Relaxed structures from a DFT study of these cases:
- a (001) superlattice of perovskite SrTiO3 and SrHfO3; 1 and 1 cation planes in turn, stress-free
- perovskite SrHfO3; stress-free

They can include metastable forms, forms that only their symmetry keeps from distorting, and reference structures, such as a clean host or a free molecule. Many lattices were held, and may come from another functional. Learned potentials proposed many of the starting structures, and made any amorphous part.

A crystal, started in the perovskite structure (4 Hf, 24 O, 8 Sr and 4 Ti atoms), loosely relaxed in PBEsol with the lattice free:
40
Lattice="7.9733 0.0103 0.0064 0.0103 7.9622 -0.0074 0.0064 -0.0074 7.9863" pbc="T T T"
Sr 3.99 0.014 0.118
O 5.854 1.917 0.083
O 2.17 2.079 0.082
Sr 3.953 3.95 0.128
Sr 7.971 4.002 0.122
O 1.871 5.829 0.077
O 6.162 6.149 0.078
Sr 7.962 7.96 0.13
O 0.046 2.049 1.865
O 5.95 4.025 1.88
O 4.037 6.034 1.853
O 1.969 7.928 1.887
Ti 5.898 1.941 2.021
Ti 1.912 2.065 2.007
Ti 5.899 5.924 1.988
Ti 1.913 6.043 2.003
O 6.049 0.045 2.12
O 4.032 1.948 2.148
O 2.069 3.948 2.109
O 0.049 5.927 2.136
Sr 3.921 0.005 3.89
Sr 7.921 0.062 3.902
O 1.896 1.815 3.923
O 6.181 2.141 3.925
Sr 3.959 4.03 3.893
Sr 7.92 4.026 3.899
O 5.88 5.866 3.92
O 2.206 6.035 3.918
O 0.021 6.446 5.837
O 5.507 0.02 5.864
O 3.995 2.477 5.856
O 1.523 3.967 5.871
Hf 1.997 1.979 5.996
Hf 5.984 2.012 5.998
Hf 2.005 5.962 5.995
Hf 5.99 5.99 5.998
O 0.009 1.506 6.136
O 6.481 4 6.107
O 4.009 5.493 6.142
O 2.501 7.947 6.098

A crystal, started in the perovskite structure (HfSr2TiO6), loosely relaxed in PBEsol with the lattice free:
{"group": "P2_1", "cell": {"a": 7.975, "b": 7.965, "c": 7.982, "beta": 90.12}, "sites": [["Hf", "2a", 0.0014, 0.2493, 0], ["Hf", "2a", 0.4984, 0.7492, 0.0003], ["O", "2a", 0.0042, 0.7265, 0.2597], ["O", "2a", 0.0077, 0.0046, 0.4758], ["O", "2a", 0.0112, 0.2797, 0.2594], ["O", "2a", 0.0575, 0.5005, 0.9725], ["O", "2a", 0.2457, 0.7435, 0.5062], ["O", "2a", 0.2483, 0.8106, 0.9949], ["O", "2a", 0.2516, 0.189, 0.9935], ["O", "2a", 0.2543, 0.2594, 0.5055], ["O", "2a", 0.4393, 0.4997, 0.0218], ["O", "2a", 0.4909, 0.7793, 0.2596], ["O", "2a", 0.493, 0.0051, 0.5236], ["O", "2a", 0.4998, 0.2284, 0.2593], ["Sr", "2a", 0.2462, 0.9945, 0.7348], ["Sr", "2a", 0.247, 0.9963, 0.2595], ["Sr", "2a", 0.2472, 0.4971, 0.2667], ["Sr", "2a", 0.2589, 0.4945, 0.7357], ["Ti", "2a", 0.0079, 0.7378, 0.5018], ["Ti", "2a", 0.4914, 0.2384, 0.5012]]}

A crystal, started in the perovskite structure (HfSr2TiO6), relaxed in PBEsol with the lattice free:
{"group": "Pc", "cell": {"a": 7.979, "b": 5.641, "c": 5.64, "beta": 90.13}, "sites": [["Hf", "2a", 0.2512, 0.2505, 0.0011], ["O", "2a", 0.2356, 0.4398, 0.3135], ["O", "2a", 0.27, 0.0595, 0.6938], ["O", "2a", 0.5114, 0.2862, 0.0149], ["O", "2a", 0.7354, 0.0025, 0.2644], ["O", "2a", 0.7684, 0.49, 0.7519], ["O", "2a", 0.9923, 0.2147, 0.0093], ["Sr", "2a", 0.5139, 0.2529, 0.486], ["Sr", "2a", 0.9862, 0.2454, 0.496], ["Ti", "2a", 0.7508, 0.2498, 0.9799]]}

A crystal, started in the perovskite structure (HfSr2TiO6), relaxed in r2SCAN+rVV10 with the lattice free:
{"group": "Pc", "cell": {"a": 8.005, "b": 5.638, "c": 5.639, "beta": 90.13}, "sites": [["Hf", "2a", 0.7486, 0.2503, 0.9989], ["O", "2a", 0.0077, 0.2232, 0.9923], ["O", "2a", 0.2359, 0.4895, 0.2493], ["O", "2a", 0.2607, 0.0039, 0.735], ["O", "2a", 0.489, 0.2773, 0.9883], ["O", "2a", 0.7349, 0.0599, 0.3071], ["O", "2a", 0.7607, 0.4403, 0.6876], ["Sr", "2a", 0.0129, 0.2466, 0.5028], ["Sr", "2a", 0.4855, 0.2525, 0.5101], ["Ti", "2a", 0.2489, 0.2496, 0.0177]]}

A crystal, started in the perovskite structure (HfSr2TiO6), relaxed in LDA with the lattice free:
{"group": "Pc", "cell": {"a": 7.929, "b": 5.579, "c": 5.569, "beta": 90.19}, "sites": [["Hf", "2a", 0.2512, 0.2503, 0.0011], ["O", "2a", 0.2361, 0.4358, 0.3171], ["O", "2a", 0.269, 0.0639, 0.6888], ["O", "2a", 0.5113, 0.2849, 0.0129], ["O", "2a", 0.7361, 0.0043, 0.2627], ["O", "2a", 0.7675, 0.4908, 0.7494], ["O", "2a", 0.9922, 0.2158, 0.0072], ["Sr", "2a", 0.5153, 0.2533, 0.4884], ["Sr", "2a", 0.9856, 0.2456, 0.4985], ["Ti", "2a", 0.7509, 0.2498, 0.9847]]}
